Relaxed surfaces of LiAg3 (I4/mmm)

Miller indices refer to the conventional cell with roughly a = 4.0 Å, c = 8.1 Å. A slab's termination, or an adsorbate's site, needn't be the most stable one. Unless it was free, the lattice is the bulk crystal's, which may come from another functional.

A (112) slab (21 Ag and 7 Li atoms), relaxed in r2SCAN:
28
Lattice="4.9627 0 0 0 5.7152 0 0 0 28.4178" pbc="T T F"
Li 0.034 0 7.093
Ag 0.02 2.858 7.245
Ag 2.53 1.447 7.264
Ag 2.53 4.268 7.264
Ag 3.332 0 9.541
Li 3.34 2.858 9.549
Ag 0.841 1.418 9.556
Ag 0.841 4.297 9.556
Li 1.677 0 11.882
Ag 4.145 1.429 11.874
Ag 1.671 2.858 11.865
Ag 4.145 4.286 11.874
Ag 0.026 0 14.209
Ag 2.508 1.431 14.209
Li 0.026 2.858 14.209
Ag 2.508 4.284 14.209
Li 3.339 0 16.536
Ag 0.871 1.429 16.543
Ag 0.871 4.286 16.543
Ag 3.345 2.858 16.553
Ag 1.684 0 18.877
Ag 4.174 1.418 18.862
Li 1.675 2.858 18.869
Ag 4.174 4.297 18.862
Ag 2.486 1.447 21.154
Ag 0.033 2.858 21.172
Ag 2.486 4.268 21.154
Li 0.019 0 21.325

A (001) slab (12 Ag and 4 Li atoms), relaxed in r2SCAN with the first 8 atoms held:
16
Lattice="4.0412 0 0 0 4.0412 0 0 0 28.6009" pbc="T T F"
Li 0 0 11.257
Ag 2.021 2.021 11.257
Ag 2.021 0 13.286
Ag 0 2.021 13.286
Ag 0 0 15.315
Li 2.021 2.021 15.315
Ag 2.021 0 17.344
Ag 0 2.021 17.344
Li 2.021 2.021 7.123
Ag 0 0 7.265
Ag 2.021 0 9.224
Ag 0 2.021 9.224
Li 0 0 19.372
Ag 2.021 2.021 19.373
Ag 2.021 0 21.348
Ag 0 2.021 21.348

A (100) slab (21 Ag and 7 Li atoms), relaxed in r2SCAN:
28
Lattice="4.0412 0 0 0 8.1148 0 0 0 26.5237" pbc="T T F"
Li 0 0 7.112
Ag 0 4.057 7.185
Ag 2.021 2.138 7.272
Ag 2.021 5.977 7.272
Ag 2.021 0 9.128
Ag 0 2.007 9.214
Li 2.021 4.057 9.23
Ag 0 6.108 9.214
Li 0 0 11.222
Ag 2.021 2.017 11.229
Ag 0 4.057 11.225
Ag 2.021 6.098 11.229
Ag 2.021 0 13.262
Ag 0 2.032 13.262
Li 2.021 4.057 13.262
Ag 0 6.083 13.262
Li 0 0 15.302
Ag 2.021 2.017 15.295
Ag 0 4.057 15.298
Ag 2.021 6.098 15.295
Ag 0 2.007 17.31
Li 2.021 4.057 17.294
Ag 0 6.108 17.31
Ag 2.021 0 17.396
Ag 2.021 2.138 19.252
Ag 0 4.057 19.339
Ag 2.021 5.977 19.252
Li 0 0 19.412

A (101) slab (24 Ag and 8 Li atoms), relaxed in r2SCAN:
32
Lattice="4.0412 0 0 0 9.0654 0 0 0 28.8698" pbc="T T F"
Li 0 0.135 7.313
Ag 2.021 1.909 8.253
Ag 0 6.449 8.256
Ag 0 3.681 8.951
Ag 2.021 8.221 8.957
Ag 0 0.938 9.934
Ag 2.021 5.434 9.875
Li 2.021 2.773 10.844
Li 0 7.299 10.829
Ag 2.021 0.024 11.744
Ag 0 4.555 11.706
Ag 0 1.837 12.637
Ag 2.021 6.364 12.604
Ag 2.021 3.651 13.529
Ag 0 8.18 13.541
Li 0 5.459 14.406
Li 2.021 0.934 14.464
Ag 0 2.741 15.341
Ag 2.021 7.277 15.329
Ag 2.021 4.555 16.233
Ag 0 0.028 16.266
Ag 0 6.368 17.126
Ag 2.021 1.838 17.164
Li 0 3.619 18.026
Li 2.021 8.158 18.041
Ag 2.021 5.454 18.935
Ag 0 0.958 18.995
Ag 2.021 2.711 19.919
Ag 0 7.237 19.913
Ag 0 4.483 20.617
Ag 2.021 9.009 20.614
Li 2.021 6.257 21.556
